Relaxed structures: R-3m CuAlO2(01-12) on I4/m Ba2CaWO6(112)

3 cells of CuAlO2(01-12) on 1 of Ba2CaWO6(112), with [01-1-1] along [11-1]; the film is strained by +0.8% and −1.5% in the plane and +0.2% along its normal. The learned potential PET-MAD placed the film on the substrate, for up to three pairs of terminations. DFT then relaxed up to 6 Å on each side of the interface, with the rest of the substrate held and the rest of the film rigid, and the same atoms of each slab alone.

The interface (24 Al, 14 Ba, 7 Ca, 24 Cu, 90 O and 7 W atoms), relaxed in r2SCAN+rVV10:
166
Lattice="5.9258 0 0 0 8.3789 0 0 0 53.76" pbc="T T F"
O 1.465 4.168 7.359
O 4.47 4.214 7.358
W 0.003 4.184 8.421
O 5.894 2.238 8.611
O 0.042 6.133 8.627
Ba 2.973 2.39 8.707
Ba 2.961 5.981 8.705
Ca 0.005 8.377 8.69
O 1.362 4.155 9.996
O 4.578 4.201 9.994
O 1.643 0.049 10.099
O 4.29 8.356 10.099
O 3.009 1.911 11.549
Ba 0.008 2.188 11.479
Ba 0.006 6.189 11.481
O 2.92 6.461 11.496
W 2.968 8.374 11.53
Ca 2.969 4.187 11.57
O 1.609 0 12.876
O 4.326 8.325 12.876
O 1.363 4.189 13.122
O 4.572 4.244 13.122
O 5.892 2.269 14.442
Ca 0.004 0 14.48
Ba 2.967 2.095 14.48
W 0.004 4.189 14.48
O 0.042 6.11 14.518
Ba 2.967 6.284 14.48
O 1.362 4.135 15.838
O 4.571 4.189 15.839
O 4.325 0 16.085
O 1.608 0.054 16.085
W 2.966 0 17.443
Ba 0.003 2.095 17.443
Ca 2.966 4.189 17.443
Ba 0.003 6.284 17.443
O 2.928 6.458 17.405
O 3.004 1.921 17.481
O 1.607 0 18.802
O 4.324 8.325 18.801
O 1.361 4.189 19.048
O 4.57 4.244 19.048
Ca 0.002 0 20.406
Ba 2.965 2.095 20.406
O 5.89 2.269 20.368
W 0.002 4.189 20.406
O 0.04 6.11 20.444
Ba 2.965 6.284 20.406
O 1.36 4.135 21.764
O 4.569 4.189 21.764
O 4.323 0 22.011
O 1.606 0.054 22.011
Ca 2.956 4.191 23.314
O 2.923 6.47 23.316
W 2.964 0.003 23.369
O 3.011 1.914 23.384
Ba 0.007 2.128 23.366
Ba 0.007 6.259 23.368
O 1.616 0.012 24.776
O 4.298 8.325 24.787
O 1.373 4.18 24.89
O 4.579 4.241 24.851
O 5.89 2.24 26.183
O 0.043 6.142 26.238
Ca 5.919 0.001 26.284
Ba 2.96 2.279 26.255
W 5.882 4.194 26.287
Ba 2.951 6.1 26.259
O 1.349 4.152 27.528
O 4.52 4.192 27.5
O 2.596 8.355 28.698
O 2.782 2.658 28.999
O 2.772 5.675 28.994
Al 1.713 4.165 29.294
Cu 4.436 8.354 29.348
Cu 4.567 2.716 29.416
Cu 4.56 5.612 29.411
Al 1.685 1.365 29.527
Al 1.676 6.965 29.523
O 0.45 2.737 29.844
O 0.444 5.591 29.844
O 0.385 8.356 29.799
O 2.006 4.165 31.24
O 1.997 1.33 31.319
O 1.995 6.999 31.315
Al 0.832 2.784 31.729
Cu 3.795 4.165 31.739
Al 0.831 5.545 31.728
Cu 3.801 1.371 31.772
Cu 3.8 6.957 31.768
Al 0.8 8.354 31.785
O 5.589 1.375 32.249
O 5.587 4.164 32.24
O 5.588 6.955 32.249
O 1.278 2.769 33.593
O 1.278 5.559 33.593
O 1.272 8.353 33.617
Al 0.111 1.372 34.109
Cu 3.075 2.766 34.108
Al 0.111 4.165 34.109
Cu 3.075 5.559 34.108
Al 0.111 6.958 34.109
Cu 3.075 8.352 34.108
O 4.872 2.777 34.628
O 4.872 5.57 34.628
O 4.872 8.363 34.628
O 0.589 1.365 35.955
O 0.589 4.158 35.955
O 0.589 6.951 35.955
Cu 2.387 1.37 36.47
Al 5.349 2.768 36.472
Cu 2.387 4.163 36.47
Al 5.349 5.561 36.472
Cu 2.387 6.955 36.47
Al 5.349 8.354 36.472
O 4.183 1.381 36.99
O 4.183 4.173 36.99
O 4.183 6.966 36.99
O 5.827 2.761 38.317
O 5.827 5.554 38.317
O 5.827 8.347 38.317
Al 4.661 1.372 38.834
Cu 1.698 2.766 38.833
Al 4.661 4.165 38.834
Cu 1.698 5.559 38.833
Al 4.661 6.958 38.834
Cu 1.698 8.352 38.833
O 3.495 2.777 39.353
O 3.495 5.57 39.353
O 3.495 8.363 39.353
O 5.138 1.365 40.68
O 5.138 4.158 40.68
O 5.138 6.951 40.68
Cu 1.01 1.37 41.195
Al 3.972 2.768 41.197
Cu 1.01 4.163 41.195
Al 3.972 5.561 41.197
Cu 1.01 6.955 41.195
Al 3.972 8.354 41.197
O 2.809 1.372 41.701
O 2.809 4.165 41.701
O 2.809 6.958 41.701
O 4.412 2.767 43.066
O 4.412 5.56 43.066
O 4.412 8.353 43.066
Cu 0.274 2.765 43.535
Cu 0.274 5.558 43.535
Cu 0.274 8.351 43.535
Al 3.253 1.372 43.561
Al 3.253 4.165 43.561
Al 3.253 6.958 43.561
O 2.074 2.768 43.996
O 2.074 5.561 43.996
O 2.074 8.354 43.996
O 3.615 1.371 45.507
O 3.615 4.164 45.507
O 3.615 6.957 45.507
Al 2.314 2.769 45.835
Al 2.314 5.562 45.835
Al 2.314 8.355 45.835
Cu 5.452 1.369 45.916
Cu 5.452 4.162 45.916
Cu 5.452 6.955 45.916
O 1.321 1.372 46.392
O 1.321 4.165 46.392
O 1.321 6.958 46.392

The strained slab of R-3m CuAlO2(01-12) alone (24 Al, 24 Cu and 48 O atoms), relaxed in r2SCAN+rVV10:
96
Lattice="5.9258 0 0 0 8.3789 0 0 0 30.72" pbc="T T F"
O 2.729 2.769 6.624
O 2.729 5.561 6.624
O 2.729 8.354 6.624
Cu 4.519 2.768 7.116
Cu 4.519 5.561 7.116
Cu 4.519 8.354 7.116
Al 1.74 1.372 7.185
Al 1.74 4.165 7.185
Al 1.74 6.958 7.185
O 0.434 2.768 7.511
O 0.434 5.561 7.51
O 0.434 8.355 7.51
O 1.983 1.372 9.013
O 1.983 4.165 9.014
O 1.983 6.958 9.013
Al 0.801 2.769 9.45
Al 0.801 5.562 9.449
Al 0.801 8.355 9.45
Cu 3.781 1.372 9.484
Cu 3.781 4.165 9.484
Cu 3.781 6.958 9.484
O 5.572 1.373 9.947
O 5.572 4.166 9.947
O 5.572 6.959 9.947
O 1.254 2.769 11.308
O 1.254 5.562 11.307
O 1.254 8.354 11.308
Al 0.09 1.374 11.815
Cu 3.054 2.768 11.814
Al 0.09 4.167 11.815
Cu 3.054 5.561 11.814
Al 0.09 6.96 11.815
Cu 3.054 8.354 11.814
O 4.851 2.779 12.334
O 4.851 5.572 12.334
O 4.851 8.365 12.334
O 0.568 1.367 13.661
O 0.568 4.16 13.661
O 0.568 6.952 13.661
Cu 2.366 1.371 14.176
Al 5.328 2.77 14.178
Cu 2.366 4.164 14.176
Al 5.328 5.563 14.178
Cu 2.366 6.957 14.176
Al 5.328 8.356 14.178
O 4.162 1.382 14.696
O 4.162 4.175 14.696
O 4.162 6.968 14.696
O 5.806 2.763 16.023
O 5.806 5.556 16.023
O 5.806 8.349 16.023
Al 4.64 1.374 16.54
Cu 1.678 2.768 16.539
Al 4.64 4.167 16.54
Cu 1.678 5.561 16.539
Al 4.64 6.96 16.54
Cu 1.678 8.354 16.539
O 3.474 2.779 17.059
O 3.474 5.572 17.059
O 3.474 8.365 17.059
O 5.118 1.367 18.386
O 5.118 4.16 18.386
O 5.118 6.952 18.386
Cu 0.989 1.371 18.901
Al 3.951 2.77 18.903
Cu 0.989 4.164 18.901
Al 3.951 5.563 18.903
Cu 0.989 6.957 18.901
Al 3.951 8.356 18.903
O 2.788 1.374 19.407
O 2.788 4.167 19.407
O 2.788 6.96 19.407
O 4.391 2.769 20.772
O 4.391 5.562 20.772
O 4.391 8.355 20.772
Cu 0.254 2.767 21.241
Cu 0.254 5.56 21.241
Cu 0.254 8.352 21.241
Al 3.233 1.373 21.267
Al 3.233 4.166 21.267
Al 3.233 6.959 21.267
O 2.053 2.769 21.703
O 2.053 5.562 21.703
O 2.053 8.355 21.703
O 3.594 1.373 23.213
O 3.594 4.166 23.213
O 3.594 6.959 23.213
Al 2.294 2.771 23.541
Al 2.294 5.564 23.541
Al 2.294 8.357 23.541
Cu 5.432 1.37 23.622
Cu 5.432 4.163 23.622
Cu 5.432 6.956 23.622
O 1.3 1.373 24.098
O 1.3 4.167 24.098
O 1.3 6.959 24.098

The interface (24 Al, 14 Ba, 7 Ca, 24 Cu, 90 O and 7 W atoms), relaxed in r2SCAN+rVV10:
166
Lattice="5.9258 0 0 0 8.3789 0 0 0 53.76" pbc="T T F"
O 2.257 8.37 7.423
O 4.606 4.196 7.471
Ba 3.056 2.011 8.45
Ca 0.295 8.373 8.352
Ba 3.057 6.352 8.457
O 0.136 2.302 8.604
O 0.151 6.066 8.623
W 5.855 4.183 8.772
O 1.758 4.173 9.384
O 4.311 8.374 10.079
O 1.525 0.033 10.243
O 4.895 4.179 10.291
O 3.018 1.917 11.519
Ca 2.935 4.186 11.47
O 2.953 6.454 11.463
W 2.965 8.373 11.455
Ba 5.922 1.959 11.587
Ba 0.003 6.404 11.588
O 1.609 0 12.861
O 4.326 8.325 12.861
O 1.363 4.189 13.107
O 4.572 4.244 13.107
O 5.892 2.269 14.427
Ca 0.004 0 14.466
Ba 2.967 2.095 14.466
W 0.004 4.189 14.466
O 0.042 6.11 14.504
Ba 2.967 6.284 14.466
O 1.362 4.135 15.824
O 4.571 4.189 15.824
O 4.325 0 16.07
O 1.608 0.054 16.07
W 2.966 0 17.428
Ba 0.003 2.095 17.428
Ca 2.966 4.189 17.428
Ba 0.003 6.284 17.428
O 2.928 6.458 17.39
O 3.004 1.921 17.467
O 1.607 0 18.787
O 4.324 8.325 18.787
O 1.361 4.189 19.033
O 4.57 4.244 19.033
Ca 0.002 0 20.391
Ba 2.965 2.095 20.391
O 5.89 2.269 20.353
W 0.002 4.189 20.391
O 0.04 6.11 20.429
Ba 2.965 6.284 20.391
O 1.36 4.135 21.75
O 4.569 4.189 21.75
O 4.323 0 21.996
O 1.606 0.054 21.996
Ba 0.001 1.995 23.309
Ba 0.002 6.406 23.315
O 2.924 6.463 23.342
W 2.97 0.011 23.382
O 2.983 1.934 23.383
Ca 2.981 4.197 23.36
O 1.016 4.198 24.566
O 4.372 8.361 24.662
O 1.611 0.013 24.754
O 4.22 4.215 25.379
O 5.845 2.317 26.149
W 0.092 4.201 26.131
Ba 2.889 2.056 26.212
O 5.87 6.085 26.158
Ba 2.88 6.351 26.218
Ca 5.696 0.01 26.659
O 1.607 4.192 27.201
O 3.563 0.016 27.481
O 5.205 4.21 28.554
O 5.383 1.425 28.856
O 5.385 6.995 28.856
Al 4.156 0.021 29.182
Cu 1.215 4.21 29.257
Cu 1.21 1.479 29.416
Al 4.371 2.819 29.434
Al 4.373 5.602 29.434
Cu 1.211 6.942 29.417
O 3.043 1.491 29.78
O 3.09 4.212 29.823
O 3.044 6.93 29.781
O 4.62 0.021 31.151
O 4.687 2.828 31.231
O 4.688 5.594 31.232
Cu 0.494 0.022 31.666
Al 3.488 1.406 31.666
Cu 0.556 2.836 31.694
Al 3.478 4.211 31.689
Cu 0.556 5.586 31.694
Al 3.488 7.017 31.667
O 2.298 0.022 32.17
O 2.338 2.812 32.189
O 2.338 5.611 32.189
O 3.945 1.412 33.523
O 3.947 4.211 33.537
O 3.946 7.009 33.524
Al 2.78 0.023 34.038
Cu 5.744 1.417 34.037
Al 2.78 2.816 34.038
Cu 5.744 4.21 34.037
Al 2.78 5.609 34.038
Cu 5.744 7.003 34.037
O 1.614 1.428 34.557
O 1.614 4.221 34.557
O 1.614 7.014 34.557
O 3.258 0.016 35.884
O 3.258 2.808 35.884
O 3.258 5.602 35.884
Cu 5.055 0.02 36.399
Al 2.091 1.419 36.401
Cu 5.055 2.813 36.399
Al 2.091 4.212 36.401
Cu 5.055 5.606 36.399
Al 2.091 7.005 36.401
O 0.926 0.031 36.92
O 0.926 2.824 36.92
O 0.926 5.617 36.92
O 2.569 1.412 38.247
O 2.569 4.205 38.247
O 2.569 6.998 38.247
Al 1.403 0.023 38.764
Cu 4.367 1.417 38.762
Al 1.403 2.816 38.764
Cu 4.367 4.21 38.762
Al 1.403 5.609 38.764
Cu 4.367 7.003 38.762
O 0.238 1.428 39.282
O 0.238 4.221 39.282
O 0.238 7.014 39.282
O 1.881 0.016 40.609
O 1.881 2.808 40.609
O 1.881 5.602 40.609
Cu 3.679 0.02 41.125
Al 0.715 1.419 41.126
Cu 3.679 2.813 41.125
Al 0.715 4.212 41.126
Cu 3.679 5.606 41.125
Al 0.715 7.005 41.126
O 5.478 0.023 41.631
O 5.478 2.816 41.631
O 5.478 5.609 41.631
O 1.154 1.418 42.996
O 1.154 4.211 42.996
O 1.154 7.004 42.996
Al 5.922 0.022 43.491
Cu 2.943 1.416 43.465
Al 5.922 2.815 43.491
Cu 2.943 4.208 43.465
Al 5.922 5.608 43.491
Cu 2.943 7.001 43.465
O 4.742 1.418 43.926
O 4.742 4.211 43.926
O 4.742 7.004 43.926
O 0.357 0.022 45.436
O 0.357 2.815 45.436
O 0.357 5.608 45.436
Cu 2.195 0.019 45.845
Al 4.983 1.42 45.764
Cu 2.195 2.812 45.845
Al 4.983 4.213 45.764
Cu 2.195 5.605 45.845
Al 4.983 7.006 45.764
O 3.989 0.022 46.321
O 3.989 2.816 46.321
O 3.989 5.608 46.321
